Relaxed structures from a DFT study of these cases:
- a Ga dangling bond (backed by two As and one O) with added H near the interface of Al2O3 on Ga-terminated GaAs(001)
- a Ga dangling bond (backed by two As and one O) near the interface of Al2O3 on Ga-terminated GaAs(001)

They can include metastable forms and reference structures, such as a clean host or a free molecule. Learned potentials proposed many of the starting structures, and made any amorphous part.

A periodic cell (Al56As48Ga56H3O95, charge -1), relaxed in HSE06:
258
Lattice="11.3358 0 0 0 11.3358 0 -0.0466 0.1965 31.2178" pbc="T T T"
O 1.746 4.083 0.227
Ga 8.667 8.688 0.155
Ga 2.569 8.816 0.23
Ga 8.163 2.739 0.259
Ga 5.8 5.491 0.322
Ga 0.13 11.247 0.314
Ga 5.262 0.463 0.489
Ga 2.862 2.901 0.979
As 9.813 4.283 1.384
As 1.255 7.144 1.469
As 7.064 7.256 1.479
As 4.098 10.046 1.705
As 9.893 10.047 1.736
As 1.334 1.328 1.912
As 6.962 1.452 1.872
As 4.372 4.437 1.955
Ga 8.455 5.73 2.922
Ga 11.216 2.954 3.001
Ga 2.691 5.838 3.04
Ga 5.606 8.59 3.005
Ga 11.292 8.522 3.058
Ga 8.447 0.032 3.2
Ga 5.699 2.957 3.336
Ga 2.778 11.34 3.303
As 1.331 4.337 4.446
As 9.844 7.111 4.442
As 9.843 1.549 4.511
As 4.157 7.218 4.465
As 6.996 9.941 4.525
As 4.199 1.502 4.61
As 7.136 4.42 4.572
As 1.316 9.912 4.586
Ga 11.252 0.083 5.928
Ga 11.263 5.731 5.902
Ga 5.588 5.791 5.901
Ga 8.431 8.513 5.919
Ga 5.617 0.059 5.978
Ga 2.736 2.937 5.952
Ga 8.482 2.945 5.993
Ga 2.786 8.576 5.993
As 4.189 4.353 7.335
As 1.335 7.144 7.343
As 9.842 9.976 7.325
As 1.335 1.487 7.361
As 7.04 1.495 7.351
As 9.888 4.352 7.386
As 6.998 7.152 7.363
As 4.197 10.002 7.387
Ga 2.765 0.074 8.795
Ga 8.45 0.064 8.769
Ga 5.583 2.885 8.762
Ga 11.263 2.903 8.795
Ga 2.746 5.742 8.767
Ga 8.401 5.731 8.818
Ga 5.601 8.561 8.827
Ga 11.271 8.581 8.782
As 4.171 1.497 10.205
As 9.864 1.456 10.212
As 7.046 4.214 10.187
As 1.369 4.306 10.175
H 6.955 7.083 10.245
As 4.07 7.221 10.182
As 9.844 7.172 10.19
As 1.345 10.001 10.23
As 7.037 10.014 10.189
Ga 5.985 6.156 11.243
Ga 11.304 5.762 11.548
Ga 5.634 0.088 11.597
Ga 8.412 2.811 11.646
Ga 2.816 2.976 11.641
Ga 8.425 8.589 11.63
Ga 11.304 0.103 11.665
Ga 2.731 8.591 11.702
As 4.291 4.484 12.832
As 9.888 4.306 12.922
As 4.25 10.026 13.05
As 6.976 1.449 13.131
As 1.397 1.551 13.054
As 1.322 7.106 13.08
As 9.891 9.982 13.055
As 7.017 7.295 13.151
Ga 5.434 2.997 14.349
Ga 8.491 5.742 14.274
Ga 2.887 0.167 14.439
Ga 11.281 2.986 14.44
Ga 2.833 5.642 14.392
Ga 11.305 8.586 14.504
Ga 8.436 11.307 14.496
Ga 5.528 8.617 14.639
As 6.98 4.421 15.589
As 9.872 1.489 15.804
As 9.844 7.038 15.842
As 1.587 9.964 15.787
As 3.985 7.163 15.904
As 4.124 1.661 15.987
As 1.376 4.316 15.952
As 7.088 9.962 16.103
Ga 8.216 2.882 16.9
Ga 0.226 0.193 16.977
Ga 5.626 5.815 17.054
Ga 5.813 0.406 17.225
Ga 0.177 5.973 17.323
Ga 8.208 8.025 17.345
Ga 2.384 2.72 17.594
Ga 2.661 8.555 17.66
O 6.991 1.778 17.913
O 0.916 7.673 17.92
O 6.671 7.16 17.965
H 5.038 4.755 18.08
O 1.292 1.236 18.194
O 11.171 10.412 18.44
O 8.71 3.677 18.472
O 4.318 8.388 18.662
O 4.801 11.215 18.698
Al 11.118 8.704 18.81
O 11.261 5.074 18.929
O 9.436 8.018 18.866
O 2.822 3.877 19.012
O 2.319 9.982 19.227
Al 7.554 2.442 19.51
Al 5.825 7.621 19.546
Al 1.128 11.291 19.549
Al 10.032 3.876 19.688
Al 4.01 9.746 19.79
Al 5.227 0.774 20.107
O 6.393 3.779 20.097
Al 4.39 4.037 20.073
Al 1.387 4.744 20.119
O 4.944 6.065 20.242
O 6.933 0.744 20.335
O 9.135 2.31 20.336
O 1.897 6.584 20.292
O 0.341 3.168 20.363
O 7.356 6.915 20.409
O 6.081 9.298 20.468
Al 8.895 7.694 20.578
O -0.012 8.59 20.591
O 4.365 2.218 20.685
Al 7.229 5.207 20.813
O 10.909 11.281 20.789
O 9.046 4.917 20.868
O 1.865 0.884 21.007
Al 3.481 6.689 21.044
O 8.749 9.371 21.119
O 3.83 8.443 21.175
Al 7.342 10.498 21.216
O 4.292 11.009 21.189
O 3.106 4.649 21.28
Al 9.746 1.121 21.364
Al 0.588 7.069 21.408
Al 10.417 9.795 21.59
Al 0.905 2.203 21.672
O 0.312 5.295 21.652
Al 3.403 1.176 21.812
O 9.896 7.141 22.054
O 8.577 0.24 22.241
Al 5.034 9.271 22.238
Al 9.997 5.269 22.39
O 6.765 5.209 22.534
O 10.777 1.841 22.63
O 2.167 2.743 22.822
O 3.556 6.549 22.919
O 6.483 10.325 22.856
Al 2.994 4.476 23.033
O 1.064 7.684 23.015
O 6.044 7.873 23.046
O 6.683 2.113 23.274
O 9.03 3.857 23.321
Al 5.398 6.186 23.33
O 10.758 9.683 23.327
O 3.993 0.857 23.457
Al 7.239 3.798 23.513
O 4.639 4.373 23.629
O 3.735 9.407 23.604
Al 7.667 0.346 23.763
Al 10.662 7.623 23.819
Al 2.661 7.92 23.785
Al 9.846 2.457 24.003
O 10.641 5.828 24.024
Al 7.138 8.868 24.093
O 1.497 0.682 24.275
Al 5.342 1.621 24.279
Al 0.388 10.663 24.471
Al 3.088 10.895 24.45
Al 1.542 2.569 24.606
O 2.033 4.439 24.555
O 8.25 10.191 24.582
O 8.78 7.812 24.686
O 8.769 1.393 24.843
O 11.164 3.084 24.959
O 1.772 9.689 25.009
O 5.313 6.283 25.083
O 6.427 0.498 25.213
O 6.828 4.212 25.161
Al 5.02 4.455 25.414
Al 10.877 4.804 25.391
O 4.686 2.646 25.522
O 2.331 7.183 25.464
Al 9.491 9.378 25.5
O 11.029 8.172 25.564
O 6.12 8.956 25.63
O 10.617 10.772 25.824
O 3.995 11.394 25.931
Al 2.249 5.461 26.007
Al 1.341 8.463 26.22
O 9.4 5.128 26.325
Al 5.865 7.332 26.344
Al 7.798 1.145 26.417
O 2.03 2.295 26.368
Al 5.653 10.525 26.372
Al 8.97 7.097 26.496
Al 3.705 1.725 26.598
O 3.758 4.87 26.637
Al 7.616 4.568 26.718
O 0.631 5.23 26.727
O 7.35 6.504 26.821
O 7.922 2.774 27.037
O 8.889 8.906 27.096
O 4.62 7.239 27.583
Al 10.539 11.078 27.553
O 6.688 11.488 27.608
O 2.088 9.016 27.743
O 9.08 0.68 27.794
Al 0.861 2.292 27.766
O 6.045 4.528 27.781
O 4.829 9.841 27.843
O 0.697 0.55 28.016
O 10.674 3.157 27.984
O 9.955 6.912 27.985
Al 10.406 5.17 28.084
O 4.349 1.673 28.213
Al 4.505 5.542 28.253
Al 9.014 2.648 28.421
Al 3.743 8.54 28.382
O 11.013 9.693 28.508
O 8.616 4.511 28.719
Al 9.664 8.54 28.761
Al 4.828 11.313 28.77
Al 1.425 10.347 28.914
O 1.864 2.834 29.104
O 3.021 5.386 29.088
Al 7.694 11.45 29.213
Al 6.942 4.851 29.274
O 3.021 11.29 29.277
Al 3.133 1.713 29.528
O 0.095 5.334 29.572
O 5.673 6.015 29.724
O 8.424 9.838 29.706
Al 1.713 4.573 29.776
O 8.291 1.843 29.868
O 3.502 8.485 30.055
O 6.009 11.446 30.077
H 10.771 0.951 30.391
O 9.782 7.716 30.457
O 1.178 10.143 30.695
O 6.911 4.22 30.906
O 3.934 1.96 31.048
Ga 10.858 6.248 31.135

A periodic cell (Al56As48Ga56H3O95, net moment 1 μB), relaxed in HSE06:
258
Lattice="11.3358 0 0 0 11.3358 0 -0.0466 0.1965 31.2178" pbc="T T T"
O 1.739 4.081 0.237
Ga 8.669 8.691 0.152
Ga 2.571 8.818 0.227
Ga 8.164 2.74 0.254
Ga 5.801 5.494 0.319
Ga 0.135 11.25 0.314
Ga 5.263 0.465 0.484
Ga 2.862 2.899 0.975
As 9.814 4.286 1.383
As 1.257 7.146 1.469
As 7.067 7.26 1.482
As 4.101 10.047 1.704
As 9.896 10.049 1.738
As 1.337 1.329 1.918
As 6.963 1.455 1.871
As 4.372 4.437 1.953
Ga 8.46 5.734 2.914
Ga 11.218 2.96 2.991
Ga 2.693 5.838 3.031
Ga 5.609 8.595 2.999
Ga 11.294 8.524 3.052
Ga 8.448 0.035 3.193
Ga 5.701 2.959 3.331
Ga 2.785 11.339 3.299
As 1.33 4.342 4.445
As 9.847 7.115 4.445
As 9.846 1.553 4.505
As 4.162 7.218 4.461
As 6.998 9.946 4.528
As 4.204 1.501 4.614
As 7.138 4.426 4.568
As 1.32 9.914 4.584
Ga 11.257 0.089 5.914
Ga 2.734 2.939 5.937
Ga 11.269 5.74 5.9
Ga 5.591 5.794 5.893
Ga 8.44 8.523 5.913
Ga 5.624 0.063 5.981
Ga 8.479 2.944 5.976
Ga 2.786 8.57 5.98
As 4.186 4.359 7.322
As 9.849 9.986 7.32
As 1.339 1.49 7.354
As 7.046 1.507 7.361
As 9.891 4.342 7.377
As 1.344 7.15 7.353
As 7.005 7.156 7.366
As 4.194 9.996 7.386
Ga 5.575 2.906 8.744
Ga 2.764 0.075 8.785
Ga 8.457 0.067 8.76
Ga 11.269 2.901 8.786
Ga 8.43 5.732 8.783
Ga 2.77 5.752 8.762
Ga 5.605 8.577 8.805
Ga 11.274 8.595 8.77
As 4.19 1.492 10.188
As 9.861 1.466 10.208
As 1.367 4.324 10.157
As 7.033 4.267 10.195
As 4.13 7.204 10.203
As 9.842 7.177 10.181
As 1.351 10.002 10.227
As 7.044 10.007 10.181
H 6.885 6.687 10.39
Ga 11.3 5.764 11.547
Ga 5.639 0.08 11.595
Ga 8.422 2.832 11.648
Ga 2.769 2.925 11.579
Ga 5.669 5.866 11.567
Ga 8.433 8.593 11.622
Ga 11.295 0.098 11.659
Ga 2.753 8.598 11.691
As 9.898 4.312 12.924
As 4.189 4.374 12.924
As 4.254 10.032 13.047
As 6.991 1.446 13.114
As 1.39 1.542 13.057
As 1.323 7.121 13.06
As 6.996 7.275 13.104
As 9.885 9.975 13.055
Ga 8.498 5.753 14.261
Ga 2.89 0.165 14.442
Ga 5.49 2.957 14.398
Ga 11.286 2.989 14.444
Ga 2.798 5.701 14.437
Ga 11.309 8.588 14.509
Ga 8.441 11.308 14.502
Ga 5.538 8.625 14.629
As 6.996 4.439 15.589
As 9.878 1.492 15.801
As 9.841 7.045 15.838
As 1.587 9.967 15.787
As 3.997 7.193 15.911
As 4.125 1.653 15.993
As 1.374 4.32 15.957
As 7.092 9.962 16.1
Ga 8.228 2.889 16.902
Ga 0.23 0.196 16.981
Ga 5.623 5.824 17.055
Ga 5.821 0.407 17.236
Ga 0.174 5.981 17.332
Ga 8.206 8.024 17.354
Ga 2.386 2.724 17.61
Ga 2.646 8.587 17.698
O 7.002 1.781 17.899
O 0.905 7.686 17.916
O 6.665 7.164 17.962
H 5.032 4.752 18.05
O 1.298 1.237 18.191
O 11.175 10.413 18.437
O 8.714 3.687 18.467
O 4.317 8.396 18.653
O 4.801 11.231 18.7
Al 11.105 8.708 18.818
O 11.261 5.077 18.926
O 9.428 8.016 18.866
O 2.831 3.883 19.009
O 2.328 9.984 19.222
Al 7.552 2.439 19.509
Al 5.816 7.62 19.551
Al 1.127 11.292 19.558
Al 10.033 3.877 19.69
Al 4.029 9.751 19.797
Al 5.219 0.786 20.118
O 6.39 3.78 20.087
Al 4.387 4.045 20.087
Al 1.384 4.751 20.132
O 4.926 6.057 20.229
O 6.928 0.753 20.328
O 9.137 2.308 20.324
O 1.889 6.594 20.293
O 0.344 3.17 20.358
O 7.346 6.912 20.406
O 6.075 9.307 20.451
Al 8.884 7.692 20.585
O -0.018 8.595 20.593
O 4.359 2.228 20.696
Al 7.231 5.202 20.814
O 10.905 11.28 20.785
O 9.045 4.917 20.865
O 1.862 0.886 21.003
Al 3.473 6.69 21.049
O 8.742 9.371 21.114
O 3.842 8.441 21.168
Al 7.336 10.502 21.213
O 4.286 11.016 21.189
O 3.089 4.652 21.282
Al 9.743 1.123 21.361
Al 0.579 7.073 21.413
Al 10.408 9.798 21.596
Al 0.902 2.205 21.672
O 0.305 5.297 21.65
Al 3.393 1.184 21.824
O 9.89 7.141 22.053
O 8.572 0.241 22.235
Al 5.031 9.267 22.251
Al 9.992 5.267 22.394
O 6.759 5.205 22.53
O 10.773 1.845 22.625
O 2.17 2.736 22.82
O 3.553 6.552 22.919
O 6.478 10.324 22.85
Al 2.989 4.475 23.037
O 1.058 7.683 23.018
O 6.045 7.87 23.044
O 6.679 2.11 23.273
O 9.025 3.856 23.318
Al 5.395 6.184 23.334
O 10.754 9.683 23.329
O 3.992 0.852 23.462
Al 7.234 3.795 23.514
O 4.635 4.375 23.627
O 3.731 9.403 23.604
Al 7.666 0.345 23.763
Al 10.657 7.622 23.826
Al 2.654 7.919 23.793
Al 9.843 2.457 24.003
O 10.638 5.827 24.024
Al 7.141 8.861 24.096
O 1.495 0.679 24.276
Al 5.341 1.616 24.282
Al 0.386 10.66 24.476
Al 3.086 10.892 24.455
Al 1.539 2.565 24.61
O 2.029 4.434 24.556
O 8.249 10.188 24.577
O 8.779 7.81 24.687
O 8.767 1.392 24.842
O 11.162 3.082 24.957
O 1.77 9.684 25.011
O 5.309 6.282 25.086
O 6.428 0.494 25.214
O 6.823 4.211 25.161
Al 5.016 4.454 25.415
Al 10.875 4.802 25.393
O 4.683 2.645 25.52
O 2.326 7.18 25.468
Al 9.488 9.378 25.504
O 11.026 8.171 25.568
O 6.119 8.952 25.63
O 10.615 10.771 25.828
O 3.994 11.392 25.933
Al 2.247 5.457 26.01
Al 1.339 8.461 26.226
O 9.398 5.127 26.327
Al 5.862 7.33 26.347
Al 7.796 1.146 26.418
O 2.028 2.292 26.371
Al 5.653 10.521 26.372
Al 8.968 7.095 26.5
Al 3.705 1.724 26.599
O 3.755 4.867 26.64
Al 7.613 4.567 26.716
O 0.629 5.228 26.73
O 7.348 6.502 26.822
O 7.923 2.775 27.038
O 8.886 8.904 27.098
O 4.617 7.235 27.586
Al 10.538 11.078 27.556
O 6.684 11.488 27.611
O 2.088 9.015 27.748
O 9.076 0.678 27.798
Al 0.861 2.292 27.769
O 6.046 4.527 27.785
O 4.831 9.837 27.845
O 0.696 0.55 28.021
O 10.675 3.156 27.986
O 9.955 6.91 27.989
Al 10.407 5.168 28.085
O 4.35 1.673 28.214
Al 4.505 5.538 28.255
Al 9.015 2.65 28.422
Al 3.745 8.539 28.386
O 11.013 9.693 28.511
O 8.62 4.51 28.727
Al 9.665 8.539 28.76
Al 4.834 11.313 28.766
Al 1.426 10.348 28.913
O 1.863 2.83 29.111
O 3.03 5.375 29.105
Al 7.696 11.451 29.212
Al 6.946 4.854 29.275
O 3.025 11.287 29.28
Al 3.135 1.71 29.526
O 0.098 5.335 29.574
O 5.68 6.021 29.726
O 8.426 9.839 29.711
Al 1.714 4.569 29.782
O 8.294 1.844 29.872
O 3.507 8.478 30.06
O 6.011 11.448 30.079
H 10.773 0.963 30.402
O 9.785 7.717 30.462
O 1.18 10.145 30.698
O 6.913 4.224 30.911
O 3.933 1.959 31.051
Ga 10.86 6.25 31.129
